Relaxed structures from a DFT study of the reaction O-BCl2* + H2O → O-BCl(OH)* + HCl (co-reactant's ligand exchange; following O-H* + BCl3 → O-BCl2* + HCl; the grafted B is bonded to one O of the surface) on α-cristobalite SiO2(101) with 4.9 single silanols per nm²

They can include metastable forms and reference structures, such as a clean host or a free molecule. Learned potentials proposed many of the starting structures, and made any amorphous part.

A slab (BClH16O65Si32), relaxed in r2SCAN+rVV10 with the first 40 atoms held:
115
Lattice="12.8567 0 0 -2.0524 12.6918 0 0 0 22.5" pbc="T T F"
H 7.08 2.814 6
H 3.353 5.987 6
H -0.375 9.16 6
H 8.755 12.333 6
H 1.73 0.184 6.474
H 10.859 3.357 6.474
H 7.132 6.53 6.474
H 3.405 9.703 6.474
O 5.86 1.102 7.332
O 2.133 4.275 7.332
O 11.262 7.448 7.332
O 7.535 10.621 7.332
Si 6.589 2.542 7.355
Si 2.862 5.715 7.355
Si -0.866 8.888 7.355
Si 8.264 12.061 7.355
Si 2.254 0.294 7.843
O 9.266 0.518 7.774
Si 11.383 3.467 7.843
O 5.539 3.691 7.774
Si 7.656 6.64 7.843
O 1.812 6.864 7.774
Si 3.929 9.813 7.843
O 10.942 10.037 7.774
O 0 2.816 7.898
O 9.129 5.989 7.898
O 5.402 9.162 7.898
O 1.675 12.335 7.898
Si 5.232 0.017 8.345
O 2.383 1.84 8.29
Si 1.505 3.19 8.345
O 11.512 5.013 8.29
Si 10.634 6.363 8.345
O 7.785 8.186 8.29
Si 6.907 9.536 8.345
O 4.058 11.358 8.29
O 7.806 2.577 8.414
O 4.078 5.75 8.414
O 0.351 8.923 8.414
O 9.48 12.096 8.414
Si 9.106 1.719 8.85
O 10.408 2.674 8.865
Si 5.38 4.894 8.851
O 6.68 5.851 8.862
Si 1.65 8.062 8.851
O 2.949 9.024 8.864
Si 10.776 11.238 8.851
O -0.773 12.188 8.866
O 5.224 0.636 9.839
O 1.535 3.818 9.829
O 10.671 7.014 9.819
O 6.923 10.195 9.819
O 8.909 1.142 10.345
O 1.47 7.457 10.338
O 10.551 10.661 10.342
O 5.216 4.322 10.351
O 9.261 5.32 11.227
O 5.479 8.526 11.218
Si 4.605 0.441 11.315
O 0.134 2.144 11.284
Si 0.896 3.572 11.287
Si 10.02 6.749 11.266
Si 6.274 9.934 11.267
O 1.749 11.726 11.366
O -0.141 4.768 11.616
O 8.984 7.936 11.613
O 3.617 1.659 11.686
O 5.257 11.129 11.653
Si 9.441 1.341 11.863
Si 5.727 4.554 11.872
Si 1.966 7.661 11.866
Si 11.068 10.831 11.866
O 10.909 0.706 12.047
O -0.319 10.179 12.015
O 7.191 3.924 12.112
O 3.444 7.063 12.104
O 9.57 2.903 12.247
O 5.856 6.124 12.228
O 2.077 9.234 12.214
O -1.631 12.386 12.273
O 5.808 0.467 12.399
Si 12.445 1.076 12.38
O 2.063 3.635 12.402
Si 8.741 4.282 12.365
O 11.186 6.776 12.387
Si 4.982 7.474 12.353
O 7.445 9.938 12.381
Si 1.202 10.573 12.359
O 8.403 0.57 12.835
Si 3.4 2.82 12.807
O 4.678 3.809 12.843
Si -0.359 5.903 12.752
O 0.925 6.885 12.83
Si 8.755 9.066 12.752
O 10.036 10.049 12.836
Si 5.067 12.289 12.764
O 8.964 4.959 13.83
O 5.182 8.164 13.817
O -0.25 1.731 13.857
O 1.385 11.072 13.881
H 9.866 4.91 14.178
O -0.72 5.209 14.179
H 6.079 8.124 14.175
O 8.385 8.363 14.173
O 4.757 11.644 14.233
O 3.096 2.215 14.271
H 0.463 1.388 14.409
H -0.252 4.402 14.419
H 8.79 7.513 14.374
H 4.931 10.704 14.355
H 3.766 1.732 14.771
B 1.274 11.923 14.915
H 3.178 12.303 15.03
O 2.331 12.59 15.43
Cl -0.316 12.179 15.674

A slab (BClH16O65Si32), relaxed in r2SCAN+rVV10 with the first 40 atoms held:
115
Lattice="12.8567 0 0 -2.0524 12.6918 0 0 0 22.5" pbc="T T F"
H 7.08 2.814 6
H 3.353 5.987 6
H -0.375 9.16 6
H 8.755 12.333 6
H 1.73 0.184 6.474
H 10.859 3.357 6.474
H 7.132 6.53 6.474
H 3.405 9.703 6.474
O 5.86 1.102 7.332
O 2.133 4.275 7.332
O 11.262 7.448 7.332
O 7.535 10.621 7.332
Si 6.589 2.542 7.355
Si 2.862 5.715 7.355
Si -0.866 8.888 7.355
Si 8.264 12.061 7.355
Si 2.254 0.295 7.843
O 9.267 0.518 7.774
Si 11.383 3.467 7.843
O 5.539 3.691 7.774
Si 7.656 6.64 7.843
O 1.812 6.864 7.774
Si 3.929 9.813 7.843
O 10.941 10.037 7.774
O 0 2.816 7.898
O 9.129 5.989 7.898
O 5.402 9.162 7.898
O 1.675 12.335 7.898
Si 5.232 0.017 8.345
O 2.383 1.84 8.29
Si 1.505 3.19 8.345
O 11.512 5.013 8.29
Si 10.634 6.363 8.345
O 7.785 8.186 8.29
Si 6.907 9.536 8.345
O 4.058 11.358 8.29
O 7.806 2.577 8.414
O 4.078 5.75 8.414
O 0.351 8.923 8.414
O 9.481 12.096 8.414
Si 10.776 11.238 8.85
Si 9.107 1.719 8.854
O 10.408 2.676 8.863
Si 5.378 4.893 8.854
O 6.681 5.848 8.863
Si 1.651 8.064 8.853
O 2.951 9.022 8.864
O -0.774 12.189 8.865
O 5.237 0.642 9.837
O 1.523 3.834 9.821
O 10.662 7.008 9.821
O 6.938 10.179 9.82
O 10.547 10.663 10.342
O 8.927 1.152 10.355
O 5.192 4.33 10.358
O 1.465 7.485 10.351
O 0.093 2.153 11.244
O 9.205 5.338 11.224
O 5.456 8.524 11.22
Si 4.589 0.418 11.298
Si 0.857 3.583 11.263
Si 9.985 6.757 11.257
Si 6.253 9.936 11.253
O 1.713 11.711 11.278
O -0.173 4.782 11.597
O 8.961 7.959 11.587
O 5.243 11.149 11.576
O 3.596 1.641 11.654
Si 9.396 1.362 11.893
Si 5.667 4.552 11.893
Si 1.928 7.695 11.891
Si 11.032 10.855 11.873
O 10.87 0.759 12.146
O 7.137 3.941 12.142
O -0.357 10.214 12.064
O 3.404 7.104 12.151
O 9.509 2.929 12.272
O 5.786 6.119 12.264
O 2.03 9.267 12.254
Si 1.172 10.622 12.342
O -1.68 12.414 12.265
O 5.753 0.402 12.419
Si 12.422 1.117 12.383
O 2.022 3.627 12.381
Si 8.686 4.311 12.374
O 11.141 6.777 12.389
Si 4.949 7.495 12.372
O 7.407 9.94 12.387
Si -0.397 5.908 12.742
Si 8.724 9.072 12.741
O 8.339 0.579 12.83
Si 3.345 2.784 12.777
O 4.618 3.78 12.85
O 0.876 6.902 12.83
O 9.993 10.071 12.835
Si 5.038 12.244 12.758
O -0.193 1.798 13.843
O 8.918 5.017 13.827
O 5.184 8.204 13.824
O 1.335 11.318 13.808
H 0.716 1.769 14.175
O 2.949 2.144 14.214
H 9.821 4.965 14.171
O -0.752 5.191 14.161
H 6.095 8.176 14.152
O 8.374 8.334 14.151
H 4.916 10.528 14.179
O 4.819 11.488 14.175
H -0.36 4.328 14.336
H 8.714 7.441 14.279
H 3.505 1.485 14.649
B 1.935 11.074 14.988
O 2.355 9.84 15.332
Cl 2.093 12.441 16.133
H 2.787 9.798 16.189
